Relaxed point defects in CdSb2 (I4122)

Each is one defect in a periodic cell, named by the atoms that it adds and removes. Nearby atoms may have rearranged, and its site needn't be the most stable one. Unless it was free, the lattice is the bulk crystal's, which may come from another functional.

One interstitial Pd atom (Cd16PdSb32, charge +4), relaxed in r2SCAN+rVV10:
49
Lattice="-8.6496 8.6496 0 -8.6496 -8.6496 0 -8.6496 0 10.0822" pbc="T T T"
Cd -8.677 0.051 0.033
Sb -4.488 -2.034 0.406
Sb -12.594 -2.21 0.59
Sb -13.271 2.031 0.616
Sb -4.744 2.249 0.688
Cd -8.732 -4.399 1.275
Cd -8.366 4.356 1.348
Sb -2.1 -0.126 1.711
Sb -10.789 -0.401 1.884
Sb -15.111 0.324 1.918
Sb -6.471 0.39 1.887
Pd -11.35 5.988 2.239
Cd -13.331 4.194 2.541
Cd -12.979 -4.199 2.559
Sb -8.993 -2.178 3.141
Sb -17.532 -2.077 3.135
Sb -17 2.105 3.124
Sb -8.34 2.163 3.204
Cd -4.259 -0.093 3.67
Cd -12.931 -0.002 3.766
Sb -15.014 -4.826 4.423
Sb -10.788 -3.931 4.42
Sb -15.258 3.894 4.535
Sb -10.629 4.607 4.451
Cd -8.654 -0.027 5.047
Cd -17.318 0.115 5.115
Sb -12.618 6.391 5.576
Sb -13.198 -6.567 5.706
Sb -12.601 -2.122 5.674
Sb -13.365 2.135 5.652
Cd -16.965 -4.091 6.328
Cd -17.462 4.284 6.407
Sb -19.456 -0.463 6.876
Sb -6.449 0.368 6.883
Sb -10.724 -0.412 6.977
Sb -15.101 0.345 6.982
Cd -13.266 -4.127 7.55
Cd -12.89 4.25 7.518
Sb -16.967 -6.471 8.073
Sb -17.665 -2.16 8.249
Sb -16.991 2.126 8.197
Sb -17.717 6.407 8.332
Cd -21.7 -0.171 8.751
Cd -12.772 0.314 8.764
Sb -15.119 3.966 9.339
Sb -19.43 -4.017 9.416
Sb -15.115 -4.826 9.566
Sb -19.548 4.83 9.852
Cd -25.765 0.037 9.969

One interstitial Pd atom (Cd32PdSb64, charge +2), relaxed in r2SCAN+rVV10:
97
Lattice="8.6496 -8.6496 -10.0822 -8.6496 -8.6496 -10.0822 8.6496 8.6496 -10.0822" pbc="T T T"
Sb 9.026 -6.491 -27.094
Cd 8.634 -8.629 -25.203
Sb 4.693 -10.783 -24.59
Sb 3.914 -6.477 -24.532
Cd 8.669 -4.303 -23.945
Sb 6.484 -8.984 -23.302
Cd 4.32 -12.933 -22.705
Cd 4.162 -4.21 -22.678
Sb 8.997 -6.477 -22.035
Sb 8.314 -2.165 -22.039
Cd 4.258 -8.703 -21.471
Sb 2.169 -13.307 -20.802
Sb 2.107 -4.696 -20.769
Sb 10.85 -4.683 -20.82
Sb 6.483 -3.982 -20.84
Cd 8.651 -8.626 -20.142
Sb 4.481 -2.13 -19.726
Sb 3.936 -6.531 -19.585
Sb 4.693 -10.791 -19.533
Sb 13.318 -2.142 -19.524
Cd -0.01 -12.99 -18.913
Cd 8.851 -4.379 -18.857
Cd -0.06 -4.326 -18.88
Sb 6.483 -8.972 -18.269
Sb 2.143 -8.298 -18.28
Pd 6.474 -3.115 -18.276
Sb 6.47 -0.367 -18.274
Sb 15.127 -0.335 -18.262
Sb 2.159 0.352 -18.298
Sb 10.792 0.353 -18.232
Cd 4.103 -4.386 -17.674
Cd 4.321 -12.901 -17.613
Sb 9.002 2.213 -17.055
Sb -0.373 -10.849 -17.017
Sb 0.349 -6.492 -17.023
Sb 9.022 -6.532 -16.956
Sb -0.361 -2.143 -17.017
Sb 8.479 -2.11 -16.841
Cd 4.312 -8.634 -16.396
Cd 4.31 0.005 -16.388
Cd 12.982 0.059 -16.361
Sb 10.846 -4.692 -15.759
Sb -2.162 -3.943 -15.758
Sb 2.172 -13.334 -15.748
Sb -2.158 -12.665 -15.744
Sb 2.11 -4.681 -15.71
Sb 6.473 -3.968 -15.708
Cd 0.057 -8.677 -15.173
Cd 8.437 0.275 -15.072
Sb -3.943 -10.824 -14.523
Sb 4.68 -10.785 -14.499
Sb -4.656 -6.504 -14.485
Sb 3.965 -6.475 -14.507
Sb 4.644 -2.165 -14.495
Sb 3.963 2.157 -14.493
Cd 8.755 -4.264 -13.854
Cd -0.083 -4.308 -13.818
Cd 8.636 4.347 -13.837
Sb -2.107 -9.04 -13.29
Sb 10.744 0.337 -13.268
Sb 6.482 -8.987 -13.226
Sb 2.16 -8.276 -13.235
Sb 6.422 -0.389 -13.158
Sb 2.152 0.378 -13.216
Cd 4.283 -4.304 -12.591
Cd 4.381 4.331 -12.643
Sb 0.35 -6.495 -11.973
Sb 9.045 -6.486 -11.994
Sb -0.367 -2.133 -11.957
Sb 8.962 2.138 -11.97
Sb 8.271 6.507 -11.953
Sb 8.25 -2.18 -11.941
Cd -4.11 -8.357 -11.378
Cd 4.326 -8.625 -11.338
Cd 4.255 -0.02 -11.278
Sb 2.139 -4.687 -10.71
Sb 6.46 -4.009 -10.705
Sb -2.174 -3.946 -10.716
Sb 6.462 4.707 -10.7
Cd -0.019 -8.632 -10.075
Cd 8.606 -8.609 -10.087
Cd 8.629 -0.016 -10.074
Sb 3.929 -6.49 -9.45
Sb -4.701 -6.434 -9.397
Sb 4.681 -2.194 -9.434
Sb 3.964 2.163 -9.431
Cd -0.014 -4.255 -8.839
Sb 6.485 -0.382 -8.184
Sb 2.17 0.35 -8.166
Cd 4.342 4.337 -7.571
Cd 4.32 -4.345 -7.547
Sb -0.377 -2.136 -6.928
Cd 4.348 0.013 -6.299
Sb 2.145 -4.662 -5.658
Sb -2.163 -3.943 -5.658
Cd 0.055 -0.056 -4.979
Sb 2.217 0.342 -3.102

One interstitial Pd atom (Cd32PdSb64), relaxed in r2SCAN+rVV10:
97
Lattice="8.6496 -8.6496 -10.0822 -8.6496 -8.6496 -10.0822 8.6496 8.6496 -10.0822" pbc="T T T"
Sb 9.001 -6.482 -27.102
Cd 8.649 -8.645 -25.219
Sb 4.708 -10.825 -24.576
Sb 3.99 -6.484 -24.58
Cd 8.644 -4.326 -23.938
Sb 6.505 -9.015 -23.318
Cd 4.363 -4.315 -22.684
Sb 9.002 -6.483 -22.051
Sb 8.324 -2.157 -22.052
Cd 4.351 -8.636 -21.423
Sb 2.151 -13.318 -20.799
Sb 2.185 -4.682 -20.805
Sb 10.823 -4.696 -20.799
Sb 6.505 -3.93 -20.765
Cd 0.074 -0.091 -20.183
Cd 0.01 -8.595 -20.145
Sb 4.686 -2.088 -19.587
Sb 4.702 -10.792 -19.529
Sb 3.985 -6.471 -19.539
Sb 13.338 -2.227 -19.477
Cd 0.017 -12.95 -18.891
Cd 0.019 -4.329 -18.913
Cd 8.721 -4.226 -18.885
Sb 6.507 -8.986 -18.266
Sb 2.196 -8.286 -18.276
Sb 15.16 -0.387 -18.296
Sb 6.475 -0.296 -18.292
Sb 2.171 0.378 -18.268
Sb 10.829 0.36 -18.264
Cd 4.298 -4.244 -17.702
Cd 4.31 -12.915 -17.615
Sb -0.357 -10.791 -17.013
Sb 0.396 -6.486 -17.019
Sb 8.989 -6.465 -17.05
Sb -0.327 -2.163 -17.024
Sb 8.253 -2.097 -17.016
Sb 9.042 2.17 -17.001
Cd 4.341 -8.661 -16.37
Cd 4.32 0.02 -16.382
Cd 13.007 -0.008 -16.387
Sb 10.87 -4.459 -15.894
Sb -2.151 -12.603 -15.752
Sb 2.2 -4.689 -15.761
Sb 6.44 -3.92 -15.801
Sb 2.15 -13.33 -15.748
Sb -2.104 -3.958 -15.726
Cd 0.059 -8.641 -15.132
Cd 8.665 0.017 -15.105
Sb -3.945 -10.794 -14.492
Sb 4.673 -10.839 -14.487
Sb -4.693 -6.479 -14.493
Sb 4.003 -6.48 -14.498
Pd 9.887 -6.488 -14.494
Sb 4.668 -2.134 -14.499
Sb 3.947 2.167 -14.496
Cd 0.059 -4.325 -13.855
Cd 8.584 -4.166 -13.898
Cd 8.662 4.312 -13.88
Sb -2.103 -9.017 -13.257
Sb 6.444 -9.055 -13.181
Sb 2.201 -8.279 -13.227
Sb 6.486 -0.351 -13.24
Sb 2.144 0.363 -13.238
Sb 10.844 0.354 -13.236
Cd -4.312 -4.338 -12.599
Cd 4.345 -4.309 -12.618
Cd 4.325 4.306 -12.603
Sb 0.397 -6.484 -11.973
Sb -0.355 -2.17 -11.977
Sb 8.279 -2.134 -11.955
Sb 9.045 2.159 -11.987
Sb 8.254 6.429 -11.972
Sb 8.989 -6.501 -11.937
Cd 4.301 -0.058 -11.374
Cd 4.294 -8.723 -11.283
Cd -4.131 -8.436 -11.332
Sb 2.198 -4.684 -10.713
Sb -2.157 -3.958 -10.695
Sb 6.503 -3.981 -10.718
Sb 6.469 4.622 -10.689
Cd 0.02 -8.641 -10.078
Cd 0.023 -0.015 -10.095
Sb 3.98 -6.493 -9.453
Sb 4.703 -2.175 -9.456
Sb 3.952 2.105 -9.511
Sb -4.698 -6.419 -9.404
Cd 0.011 -4.375 -8.842
Sb 6.491 -0.358 -8.202
Sb 2.151 0.354 -8.183
Cd 4.35 -4.332 -7.564
Cd 4.526 4.115 -7.576
Sb -0.368 -2.183 -6.956
Cd 4.332 0.025 -6.299
Sb 2.195 -4.677 -5.667
Sb -2.162 -3.974 -5.662
Cd -0.075 -0.149 -5.012
Sb 2.208 0.135 -3.003
